Relaxed surfaces of Ir3O7 (C2/c)

Miller indices refer to the conventional cell with roughly a = 17.1 Å, b = 4.6 Å, c = 5.4 Å, beta = 91.9°. A slab's termination, or an adsorbate's site, needn't be the most stable one. Unless it was free, the lattice is the bulk crystal's, which may come from another functional.

A (100) slab (12 Ir and 28 O atoms), relaxed in r2SCAN:
40
Lattice="4.64 0 0 0 5.3207 0 0 0 31.4603" pbc="T T F"
O 2.065 0.532 7.263
O 0.232 2.203 8.131
O 4.343 4.852 8.178
Ir 1.161 0.633 8.782
Ir 3.617 3.317 8.924
O 2.635 1.704 9.645
O 2.039 4.341 9.616
O 0.317 0.468 10.664
O 4.295 3.115 10.739
Ir 3.469 1.468 11.448
Ir 1.163 4.158 11.427
O 1.968 2.486 12.173
O 2.664 5.143 12.176
O 4.32 1.293 13.263
O 0.32 3.963 13.257
Ir 1.206 2.353 14.034
Ir 3.434 5.011 14.045
O 2.631 3.402 14.646
O 2.011 0.747 14.653
O 0.302 2.422 15.728
O 4.338 5.071 15.732
O 2.63 1.426 16.808
O 2.009 4.091 16.814
Ir 1.206 2.482 17.416
Ir 3.434 5.14 17.426
O 0.32 0.88 18.198
O 4.32 3.531 18.204
O 1.977 2.351 19.285
O 2.672 5.007 19.287
Ir 1.171 0.705 20.012
Ir 3.478 3.335 20.034
O 0.346 4.378 20.721
O 4.323 1.705 20.796
O 2.005 0.468 21.815
O 2.601 3.153 21.844
Ir 1.023 4.176 22.536
Ir 3.479 1.54 22.679
O 0.297 2.642 23.282
O 4.408 5.29 23.329
O 2.576 1.64 24.197

A (100) slab with H2O added as an adsorbate (2 H, 24 Ir and 57 O atoms, net moment 0.2 μB), relaxed in r2SCAN with the first 42 atoms held:
83
Lattice="4.64 5.3207 0 -4.64 5.3207 0 0 0 31.4603" pbc="T T F"
O -2.575 5.853 6.013
O 2.065 5.853 6.013
O 0.232 2.203 6.881
O -0.297 4.852 6.928
O 0.232 7.524 6.881
O -0.297 10.172 6.928
Ir -3.479 5.953 7.532
Ir 1.161 5.953 7.532
Ir -1.023 3.317 7.674
Ir -1.023 8.638 7.674
O -2.601 4.341 8.366
O 2.039 4.341 8.366
O -2.005 7.025 8.395
O 2.635 7.025 8.395
O 0.317 0.468 9.414
O 0.317 5.788 9.414
O -0.345 3.115 9.489
O -0.345 8.436 9.489
Ir -1.171 1.468 10.198
Ir -3.477 4.158 10.177
Ir 1.163 4.158 10.177
Ir -1.171 6.788 10.198
O 1.968 2.486 10.923
O -1.976 5.143 10.926
O 2.664 5.143 10.926
O 1.968 7.807 10.923
O -0.32 1.293 12.013
O 0.32 3.963 12.007
O -0.32 6.613 12.013
O 0.32 9.283 12.007
Ir 1.206 2.353 12.784
Ir -1.206 5.011 12.795
Ir 3.434 5.011 12.795
Ir 1.206 7.674 12.784
O -2.009 3.402 13.396
O 2.631 3.402 13.396
O -2.629 6.068 13.403
O 2.011 6.068 13.403
O 0.302 2.422 14.478
O -0.302 5.071 14.482
O 4.338 5.071 14.482
O 0.302 7.743 14.478
O -2.63 4.086 15.566
O 2.009 4.092 15.562
O -2.012 6.747 15.556
O 2.629 6.745 15.558
Ir 1.206 2.484 16.165
Ir -1.208 5.142 16.174
Ir 3.434 5.14 16.175
Ir 1.206 7.799 16.169
O 0.319 0.883 16.948
O -0.318 3.537 16.958
O 0.316 6.197 16.952
O -0.319 8.851 16.952
O 1.979 2.355 18.033
O -1.971 5.012 18.035
O 2.666 5 18.036
O 1.979 7.66 18.036
Ir -1.164 3.347 18.777
Ir -3.471 6.033 18.761
Ir 1.163 6.013 18.769
Ir -1.156 8.656 18.779
O -0.319 1.715 19.537
O 0.313 4.381 19.522
O -0.315 7.027 19.549
O 0.343 9.707 19.473
O 2.629 3.15 20.587
O -2.038 3.174 20.584
O -2.647 5.806 20.571
O 2.021 5.81 20.566
Ir -3.613 4.185 21.284
Ir 1.107 4.209 21.317
Ir -1.143 1.593 21.421
Ir -1.147 6.848 21.42
O 0.322 2.623 22.035
O 0.276 7.98 22.046
O -0.236 5.292 22.052
O 4.363 5.286 22.1
O 2.579 7.018 22.932
H 2.991 4.546 23.007
O -2.051 6.936 22.963
O 2.09 4.163 23.144
H 2.219 3.195 23.344

A (100) slab with NH3 added as an adsorbate (3 H, 24 Ir, 1 N and 56 O atoms), relaxed in r2SCAN with the first 42 atoms held:
84
Lattice="4.64 5.3207 0 -4.64 5.3207 0 0 0 31.4603" pbc="T T F"
O -2.575 5.853 6.013
O 2.065 5.853 6.013
O 0.232 2.203 6.881
O -0.297 4.852 6.928
O 0.232 7.524 6.881
O -0.297 10.172 6.928
Ir -3.479 5.953 7.532
Ir 1.161 5.953 7.532
Ir -1.023 3.317 7.674
Ir -1.023 8.638 7.674
O -2.601 4.341 8.366
O 2.039 4.341 8.366
O -2.005 7.025 8.395
O 2.635 7.025 8.395
O 0.317 0.468 9.414
O 0.317 5.788 9.414
O -0.345 3.115 9.489
O -0.345 8.436 9.489
Ir -1.171 1.468 10.198
Ir -3.477 4.158 10.177
Ir 1.163 4.158 10.177
Ir -1.171 6.788 10.198
O 1.968 2.486 10.923
O -1.976 5.143 10.926
O 2.664 5.143 10.926
O 1.968 7.807 10.923
O -0.32 1.293 12.013
O 0.32 3.963 12.007
O -0.32 6.613 12.013
O 0.32 9.283 12.007
Ir 1.206 2.353 12.784
Ir -1.206 5.011 12.795
Ir 3.434 5.011 12.795
Ir 1.206 7.674 12.784
O -2.009 3.402 13.396
O 2.631 3.402 13.396
O -2.629 6.068 13.403
O 2.011 6.068 13.403
O 0.302 2.422 14.478
O -0.302 5.071 14.482
O 4.338 5.071 14.482
O 0.302 7.743 14.478
O -2.631 4.093 15.562
O 2.009 4.087 15.565
O -2.011 6.746 15.558
O 2.629 6.748 15.554
Ir 1.205 2.478 16.171
Ir -1.206 5.141 16.176
Ir 3.432 5.142 16.172
Ir 1.207 7.806 16.164
O 0.318 6.205 16.947
O 0.315 0.876 16.953
O -0.32 3.531 16.954
O -0.319 8.857 16.953
O 1.98 2.337 18.038
O -1.976 5.001 18.037
O 2.669 5.01 18.03
O 1.981 7.676 18.033
Ir -1.157 3.339 18.784
Ir -3.479 6.01 18.77
Ir 1.174 6.033 18.758
Ir -1.16 8.669 18.771
O 0.346 4.387 19.469
O -0.312 7.039 19.536
O 0.314 9.7 19.509
O -0.311 1.711 19.554
O -2.009 3.16 20.601
O 2.605 3.17 20.58
O -2.618 5.809 20.571
O 2.012 5.798 20.559
Ir -3.531 4.224 21.342
Ir 1.037 4.186 21.279
Ir -1.153 1.536 21.421
Ir -1.132 6.914 21.416
O 0.323 7.955 22.05
O 0.277 2.668 22.052
O -0.226 5.316 22.085
O 4.412 5.309 22.092
O -2.045 7.013 22.94
O 2.589 6.888 22.961
H -1.662 4.518 23.143
N -2.65 4.256 23.212
H -2.728 3.32 23.611
H -3.134 4.946 23.779
